Relaxed crystal structures

RbTiF4 (Cmcm), relaxed in r2SCAN+U:
{"group": "Cmcm", "cell": {"a": 4.075, "b": 12.599, "c": 7.957}, "sites": [["Rb", "4c", 0, 0.2722, 0.25], ["Ti", "4a", 0, 0, 0], ["F", "4b", 0, 0.5, 0], ["F", "4c", 0, 0.0347, 0.25], ["F", "8f", 0, 0.1478, 0.5461]]}

RbAgTiF7 (P21), relaxed in r2SCAN+U:
{"group": "P2_1", "cell": {"a": 9.951, "b": 5.349, "c": 5.9, "beta": 93.71}, "sites": [["Rb", "2a", 0.2236, 0.75, 0.6392], ["Ti", "2a", 0.1324, 0.2931, 0.117], ["Ag", "2a", 0.5023, 0.2236, 0.7564], ["F", "2a", 0.9685, 0.0961, 0.0209], ["F", "2a", 0.2069, 1.0097, 0.2264], ["F", "2a", 0.2733, 0.4968, 0.205], ["F", "2a", 0.048, 0.3754, 0.3734], ["F", "2a", 0.1973, 0.2554, 0.8309], ["F", "2a", 0.5291, 0.5188, 0.5393], ["F", "2a", 0.5506, 0.4148, 0.0552]]}

CuTiF6 (P4/mmm), relaxed in r2SCAN+U:
{"group": "P4/mmm", "cell": {"a": 3.821, "c": 8.37}, "sites": [["Ti", "1a", 0, 0, 0], ["Cu", "1b", 0, 0, 0.5], ["F", "2f", 0, 0.5, 0], ["F", "2e", 0, 0.5, 0.5], ["F", "2g", 0, 0, 0.2138]]}

CuTiF6 (P4/mmm), relaxed in HSE06:
{"group": "P4/mmm", "cell": {"a": 3.826, "c": 9.076}, "sites": [["Ti", "1a", 0, 0, 0], ["Cu", "1b", 0, 0, 0.5], ["F", "2f", 0, 0.5, 0], ["F", "2e", 0, 0.5, 0.5], ["F", "2g", 0, 0, 0.1942]]}
